Relaxed structures: Fm-3m Co2MnSi(110) on R-3m PdCoO2(01-12)

3 cells of Co2MnSi(110) on 4 of PdCoO2(01-12), with [001] along [2-1-10]; the film is strained by +3.8% and +1.1% in the plane and −2.7% along its normal. The learned potential PET-MAD placed the film on the substrate, for up to three pairs of terminations. DFT then relaxed up to 6 Å on each side of the interface, with the rest of the substrate held and the rest of the film rigid, and the same atoms of each slab alone.

The interface (56 Co, 18 Mn, 40 O, 20 Pd and 18 Si atoms), relaxed in r2SCAN+rVV10:
152
Lattice="5.634 0 0 0 12.266 0 0 0 35.84" pbc="T T F"
O 1.409 2.368 7.022
O 4.226 2.368 7.022
O 1.409 8.501 7.022
O 4.226 8.501 7.022
Pd 1.411 0.484 7.593
Pd 4.228 0.484 7.593
Co 0.001 3.41 7.565
Co 2.818 3.41 7.565
Pd 1.411 6.617 7.593
Pd 4.228 6.617 7.593
Co 0.001 9.543 7.565
Co 2.818 9.543 7.565
O 1.41 4.635 8.009
O 4.227 4.635 8.009
O 1.41 10.768 8.009
O 4.227 10.768 8.009
O 0.001 3.045 9.367
O 2.818 3.045 9.367
O 0.001 9.178 9.367
O 2.818 9.178 9.367
Pd 0.001 1.116 9.899
Pd 2.818 1.116 9.899
Co 1.408 4.186 9.871
Co 4.225 4.186 9.871
Pd 0.001 7.249 9.899
Pd 2.818 7.249 9.899
Co 1.408 10.319 9.871
Co 4.225 10.319 9.871
O 0.001 5.323 10.408
O 2.818 5.323 10.408
O 0.001 11.457 10.408
O 2.818 11.457 10.408
O 1.41 3.7 11.704
O 4.227 3.7 11.704
O 1.41 9.833 11.704
O 4.227 9.833 11.704
Pd 1.409 1.773 12.232
Pd 4.226 1.773 12.232
Co 0 4.839 12.232
Co 2.817 4.839 12.232
Pd 1.409 7.906 12.232
Pd 4.226 7.906 12.232
Co 0 10.972 12.232
Co 2.817 10.972 12.232
O 1.401 5.982 12.764
O 4.22 5.983 12.762
O 1.414 12.118 12.751
O 4.233 12.116 12.763
O 2.78 4.353 14.058
O 5.6 4.352 14.06
O 0.033 10.488 14.055
O 2.855 10.49 14.055
Pd 0.014 2.422 14.574
Pd 2.848 2.422 14.567
Co 1.357 5.498 14.597
Co 4.174 5.496 14.592
Pd 2.801 8.557 14.563
Pd 5.605 8.552 14.56
Co 1.46 11.643 14.577
Co 4.276 11.633 14.594
O 0.05 0.51 15.113
O 2.882 0.511 15.101
O 2.758 6.64 15.098
O 5.573 6.638 15.114
O 1.301 5.002 16.442
O 4.111 5.014 16.416
O 1.52 11.149 16.377
O 4.338 11.135 16.441
Pd 1.335 9.23 16.846
Pd 1.499 3.055 16.906
Pd 4.318 3.1 16.977
Co 5.494 6.15 16.993
Co 2.672 6.157 16.979
Pd 4.171 9.214 17.005
Co 0.15 12.229 16.995
Co 2.948 12.235 17
O 1.556 1.121 17.449
O 1.247 7.303 17.518
O 4.046 7.257 17.463
O 4.38 1.109 17.651
Mn 2.027 4.724 19.122
Mn 1.887 0.622 19.227
Co 0.437 2.765 19.18
Co 3.575 6.751 19.245
Mn 2.038 8.802 19.216
Co 0.521 10.848 19.18
Co 3.367 10.858 19.21
Si 4.72 0.518 19.313
Co 3.427 2.721 19.292
Co 0.654 6.761 19.278
Si 4.846 4.776 19.371
Si 4.819 8.912 19.42
Si 1.98 10.885 21.148
Co 0.538 0.67 21.177
Co 3.361 0.664 21.163
Si 1.969 2.715 21.165
Mn 4.799 2.704 21.203
Co 0.61 4.748 21.195
Co 3.401 4.763 21.195
Si 2.038 6.777 21.175
Mn 4.857 6.789 21.223
Co 0.615 8.834 21.203
Co 3.412 8.821 21.213
Mn 4.795 10.879 21.184
Mn 1.98 0.663 23.134
Si 4.795 0.66 23.143
Co 0.602 2.711 23.134
Co 3.379 2.706 23.134
Mn 2.002 4.75 23.149
Si 4.815 4.749 23.141
Co 0.623 6.796 23.145
Co 3.396 6.798 23.135
Co 0.598 10.884 23.122
Co 3.379 10.887 23.127
Mn 2.001 8.843 23.154
Si 4.82 8.844 23.152
Co 0.586 0.654 25.088
Co 3.403 0.654 25.088
Si 1.994 2.698 25.088
Mn 4.811 2.698 25.088
Co 0.586 4.743 25.088
Co 3.403 4.743 25.088
Si 1.994 6.787 25.088
Mn 4.811 6.787 25.088
Co 0.586 8.831 25.088
Co 3.403 8.831 25.088
Si 1.994 10.876 25.088
Mn 4.811 10.876 25.088
Mn 1.994 0.654 27.006
Si 4.811 0.654 27.006
Co 0.586 2.698 27.006
Co 3.403 2.698 27.006
Mn 1.994 4.743 27.006
Si 4.811 4.743 27.006
Co 0.586 6.787 27.006
Co 3.403 6.787 27.006
Mn 1.994 8.831 27.006
Si 4.811 8.831 27.006
Co 0.586 10.876 27.006
Co 3.403 10.876 27.006
Co 0.586 0.654 28.924
Co 3.403 0.654 28.924
Si 1.994 2.698 28.924
Mn 4.811 2.698 28.924
Co 0.586 4.743 28.924
Co 3.403 4.743 28.924
Si 1.994 6.787 28.924
Mn 4.811 6.787 28.924
Co 0.586 8.831 28.924
Co 3.403 8.831 28.924
Si 1.994 10.876 28.924
Mn 4.811 10.876 28.924

The strained slab of Fm-3m Co2MnSi(110) alone (36 Co, 18 Mn and 18 Si atoms), relaxed in r2SCAN+rVV10:
72
Lattice="5.634 0 0 0 12.266 0 0 0 23.04" pbc="T T F"
Mn 1.919 1.063 6.587
Co 0.438 3.107 6.634
Co 3.401 3.107 6.633
Mn 1.919 5.152 6.587
Co 0.438 7.196 6.634
Co 3.401 7.196 6.633
Mn 1.919 9.24 6.587
Co 0.438 11.285 6.634
Co 3.401 11.285 6.633
Si 4.736 1.063 6.739
Si 4.736 5.152 6.739
Si 4.736 9.24 6.739
Si 1.919 3.107 8.539
Si 1.919 7.196 8.539
Si 1.919 11.285 8.539
Co 0.515 1.063 8.595
Co 3.323 1.063 8.595
Mn 4.736 3.107 8.6
Co 0.515 5.152 8.595
Co 3.323 5.152 8.595
Mn 4.736 7.196 8.6
Co 0.515 9.24 8.595
Co 3.323 9.24 8.595
Mn 4.736 11.285 8.6
Mn 1.919 1.063 10.538
Si 4.736 1.063 10.531
Co 0.533 3.107 10.531
Co 3.305 3.107 10.531
Mn 1.919 5.152 10.538
Si 4.736 5.152 10.531
Co 0.533 7.196 10.531
Co 3.305 7.196 10.531
Mn 1.919 9.24 10.538
Si 4.736 9.24 10.531
Co 0.533 11.285 10.531
Co 3.305 11.285 10.531
Co 0.511 1.063 12.479
Co 3.328 1.063 12.479
Si 1.919 3.107 12.479
Mn 4.736 3.107 12.479
Co 0.511 5.152 12.479
Co 3.328 5.152 12.479
Si 1.919 7.196 12.479
Mn 4.736 7.196 12.479
Co 0.511 9.24 12.479
Co 3.328 9.24 12.479
Si 1.919 11.285 12.479
Mn 4.736 11.285 12.479
Mn 1.919 1.063 14.397
Si 4.736 1.063 14.397
Co 0.511 3.107 14.397
Co 3.328 3.107 14.397
Mn 1.919 5.152 14.397
Si 4.736 5.152 14.397
Co 0.511 7.196 14.397
Co 3.328 7.196 14.397
Mn 1.919 9.24 14.397
Si 4.736 9.24 14.397
Co 0.511 11.285 14.397
Co 3.328 11.285 14.397
Co 0.511 1.063 16.314
Co 3.328 1.063 16.314
Si 1.919 3.107 16.314
Mn 4.736 3.107 16.314
Co 0.511 5.152 16.314
Co 3.328 5.152 16.314
Si 1.919 7.196 16.314
Mn 4.736 7.196 16.314
Co 0.511 9.24 16.314
Co 3.328 9.24 16.314
Si 1.919 11.285 16.314
Mn 4.736 11.285 16.314
